Relaxed crystal structures

Sn4SF6 (R3), relaxed in r2SCAN+rVV10:
{"group": "R3", "cell": {"a": 8.664, "c": 9.548}, "sites": [["Sn", "3a", 0, 0, 0], ["Sn", "9b", 0.0025, 0.5087, 0.0133], ["S", "3a", 0, 0, 0.4406], ["F", "9b", 0.0408, 0.8345, 0.1462], ["F", "9b", 0.0469, 0.3754, 0.5935]]}

Cd2SF2 (P-3m1), relaxed in r2SCAN+rVV10:
{"group": "P-3m1", "cell": {"a": 3.842, "c": 6.163}, "sites": [["Cd", "2d", "1/3", "2/3", 0.2465], ["F", "2d", "1/3", "2/3", 0.6175], ["S", "1a", 0, 0, 0]]}

Cd3SF4 (R-3m), relaxed in r2SCAN+rVV10:
{"group": "R-3m", "cell": {"a": 3.825, "c": 27.799}, "sites": [["Cd", "3b", 0, 0, 0.5], ["Cd", "6c", 0, 0, 0.2783], ["S", "3a", 0, 0, 0], ["F", "6c", 0, 0, 0.4179], ["F", "6c", 0, 0, 0.1948]]}

Pb4SF6 (R-3m), relaxed in r2SCAN+rVV10:
{"group": "R-3m", "cell": {"a": 4.163, "c": 41.231}, "sites": [["Pb", "6c", 0, 0, 0.3756], ["Pb", "6c", 0, 0, 0.2079], ["S", "3a", 0, 0, 0], ["F", "6c", 0, 0, 0.2701], ["F", "6c", 0, 0, 0.4382], ["F", "6c", 0, 0, 0.1462]]}

Cd2SF2 (P42/nmc), relaxed in r2SCAN+rVV10:
{"group": "P4_2/nmc", "origin": 1, "cell": {"a": 3.919, "c": 11.657}, "sites": [["S", "2a", 0, 0, 0], ["Cd", "4d", 0, 0.5, 0.1367], ["F", "4c", 0, 0, 0.2719]]}

Zn2SF2 (P42/nmc), relaxed in r2SCAN+rVV10:
{"group": "P4_2/nmc", "origin": 1, "cell": {"a": 3.637, "c": 10.729}, "sites": [["S", "2a", 0, 0, 0], ["Zn", "4d", 0, 0.5, 0.1314], ["F", "4c", 0, 0, 0.2892]]}

Zn5S3F4 (C2221), relaxed in r2SCAN+rVV10:
{"group": "C222_1", "cell": {"a": 5.255, "b": 26.847, "c": 5.131}, "sites": [["Zn", "4b", 0, 0.0427, 0.25], ["Zn", "4b", 0, 0.4398, 0.25], ["Zn", "4b", 0, 0.8619, 0.25], ["Zn", "4b", 0, 0.6549, 0.25], ["Zn", "4b", 0, 0.252, 0.25], ["S", "4a", 0.2806, 0, 0], ["S", "8c", 0.7688, 0.1981, 0.9915], ["F", "8c", 0.8127, 0.0821, 0.9813], ["F", "8c", 0.3105, 0.1158, 0.9824]]}

Cd2SF2 (Cc), relaxed in r2SCAN+D4:
{"group": "Cc", "cell": {"a": 10.323, "b": 6.299, "c": 6.663, "beta": 124.32}, "sites": [["Cd", "4a", 0, 0.2337, 0], ["Cd", "4a", 0.1928, 0.2615, 0.6513], ["S", "4a", 0.4452, 0.1038, 0.7939], ["F", "4a", 0.0872, 0.0575, 0.8063], ["F", "4a", 0.2538, 0.3896, 0.2585]]}

Zn5S3F4 (C2221), relaxed in r2SCAN+rVV10:
{"group": "C222_1", "cell": {"a": 5.251, "b": 27.128, "c": 5.087}, "sites": [["Zn", "4b", 0, 0.9467, 0.25], ["Zn", "4b", 0, 0.55, 0.25], ["Zn", "4b", 0, 0.1455, 0.25], ["Zn", "4b", 0, 0.3365, 0.25], ["Zn", "4b", 0, 0.7626, 0.25], ["S", "4a", 0.7572, 0, 0], ["S", "8c", 0.2689, 0.1033, -0.0095], ["F", "8c", 0.8149, 0.1841, 0.9781], ["F", "8c", 0.3235, 0.2201, 0.9811]]}

Cd2SnSF4 (R-3m), relaxed in r2SCAN:
{"group": "R-3m", "cell": {"a": 3.942, "c": 28.675}, "sites": [["Cd", "6c", 0, 0, 0.2187], ["Sn", "3a", 0, 0, 0], ["S", "3b", 0, 0, 0.5], ["F", "6c", 0, 0, 0.0864], ["F", "6c", 0, 0, 0.2996]]}

Cd3SnSF6 (R3m), relaxed in r2SCAN:
{"group": "R3m", "cell": {"a": 3.914, "c": 37.931}, "sites": [["S", "3a", 0, 0, 0], ["Cd", "3a", 0, 0, 0.3726], ["Cd", "3a", 0, 0, 0.2128], ["Cd", "3a", 0, 0, 0.6266], ["Sn", "3a", 0, 0, 0.793], ["F", "3a", 0, 0, 0.7281], ["F", "3a", 0, 0, 0.434], ["F", "3a", 0, 0, 0.1517], ["F", "3a", 0, 0, 0.8605], ["F", "3a", 0, 0, 0.5665], ["F", "3a", 0, 0, 0.2726]]}

Cd3SnSF6 (R3m), relaxed in r2SCAN+rVV10:
{"group": "R3m", "cell": {"a": 3.894, "c": 37.79}, "sites": [["S", "3a", 0, 0, 0], ["Cd", "3a", 0, 0, 0.3726], ["Cd", "3a", 0, 0, 0.2129], ["Cd", "3a", 0, 0, 0.6267], ["Sn", "3a", 0, 0, 0.7931], ["F", "3a", 0, 0, 0.7282], ["F", "3a", 0, 0, 0.4339], ["F", "3a", 0, 0, 0.1518], ["F", "3a", 0, 0, 0.8605], ["F", "3a", 0, 0, 0.5664], ["F", "3a", 0, 0, 0.2727]]}

Cd3SnSF6 (P1), relaxed in r2SCAN:
{"group": "P1", "cell": {"a": 13.213, "b": 4.13, "c": 6.579, "alpha": 88.8, "beta": 99.83, "gamma": 90.79}, "sites": [["Cd", "1a", 0, 0.2458, 0], ["Cd", "1a", -0.0153, 0.7969, 0.5301], ["Cd", "1a", 0.2318, 0.1649, 0.7505], ["Cd", "1a", 0.2226, 0.686, 0.2655], ["Cd", "1a", 0.4635, 0.1531, 0.136], ["Cd", "1a", 0.4584, 0.6745, 0.6676], ["Sn", "1a", 0.6933, 0.2332, 0.5463], ["Sn", "1a", 0.7597, 0.7014, 0.1101], ["S", "1a", 0.1209, 0.1603, 0.3823], ["S", "1a", 0.1004, 0.7705, 0.8938], ["F", "1a", 0.2953, 0.3005, 0.0783], ["F", "1a", 0.2846, 0.6556, 0.6433], ["F", "1a", 0.4127, 0.1591, 0.7774], ["F", "1a", 0.3894, 0.8141, 0.3386], ["F", "1a", 0.5298, 0.3307, 0.4689], ["F", "1a", 0.5003, 0.6496, 0.0156], ["F", "1a", 0.6404, 0.0692, 0.2341], ["F", "1a", 0.6296, 0.8402, 0.6876], ["F", "1a", 0.8267, 0.096, 0.9807], ["F", "1a", 0.8111, 0.8662, 0.4212], ["F", "1a", 0.9338, 0.3095, 0.6496], ["F", "1a", 0.9239, 0.6026, 0.1929]]}

Cd3SnSF6 (Pc), relaxed in r2SCAN+rVV10:
{"group": "Pc", "cell": {"a": 12.896, "b": 3.964, "c": 6.595, "beta": 99.59}, "sites": [["Cd", "2a", 0, 0.2379, 0], ["Cd", "2a", 0.2368, 0.2427, 0.7452], ["Cd", "2a", 0.477, 0.2449, 0.1511], ["Sn", "2a", 0.7376, 0.2537, 0.5768], ["S", "2a", 0.117, 0.2354, 0.3745], ["F", "2a", 0.2983, 0.2704, 0.0999], ["F", "2a", 0.4156, 0.2281, 0.7987], ["F", "2a", 0.5341, 0.2854, 0.5008], ["F", "2a", 0.6579, 0.1548, 0.2167], ["F", "2a", 0.8185, 0.15, 0.9369], ["F", "2a", 0.9313, 0.3077, 0.6503]]}

Zn5S3F4 (P21212), relaxed in r2SCAN+rVV10:
{"group": "P2_12_12", "cell": {"a": 5.246, "b": 5.061, "c": 27.342}, "sites": [["Zn", "2a", 0, 0, 0.0002], ["Zn", "2b", 0, 0.5, 0.1023], ["Zn", "2b", 0, 0.5, 0.8966], ["Zn", "2a", 0, 0, 0.2069], ["Zn", "2a", 0, 0, 0.7955], ["Zn", "2b", 0, 0.5, 0.2984], ["Zn", "2b", 0, 0.5, 0.6824], ["Zn", "2a", 0, 0, 0.3897], ["Zn", "2a", 0, 0, 0.5828], ["Zn", "2b", 0, 0.5, 0.4857], ["S", "4c", 0.2515, 0.2494, 0.0514], ["S", "4c", 0.754, 0.2499, 0.1543], ["S", "4c", 0.2692, 0.2388, 0.2571], ["F", "4c", 0.8146, 0.2277, 0.3368], ["F", "4c", 0.3243, 0.2296, 0.3747], ["F", "4c", 0.8285, 0.2758, 0.431], ["F", "4c", 0.3292, 0.2756, 0.4725]]}

Zn5S3F4 (P-4m2), relaxed in r2SCAN+rVV10:
{"group": "P-4m2", "cell": {"a": 3.922, "c": 12.611}, "sites": [["Zn", "1a", 0, 0, 0], ["Zn", "2g", 0, 0.5, 0.2014], ["Zn", "2g", 0, 0.5, 0.602], ["S", "1d", 0, 0, 0.5], ["S", "2f", 0.5, 0.5, 0.2967], ["F", "2e", 0, 0, 0.1606], ["F", "2g", 0, 0.5, 0.0356]]}

Zn5S3F4 (P-4m2), relaxed in r2SCAN+rVV10:
{"group": "P-4m2", "cell": {"a": 3.976, "c": 12.286}, "sites": [["S", "1a", 0, 0, 0], ["Zn", "2g", 0, 0.5, 0.0943], ["F", "2f", 0.5, 0.5, 0.1376], ["F", "2g", 0, 0.5, 0.2598], ["Zn", "2f", 0.5, 0.5, 0.303], ["S", "2g", 0, 0.5, 0.602], ["Zn", "1d", 0, 0, 0.5]]}
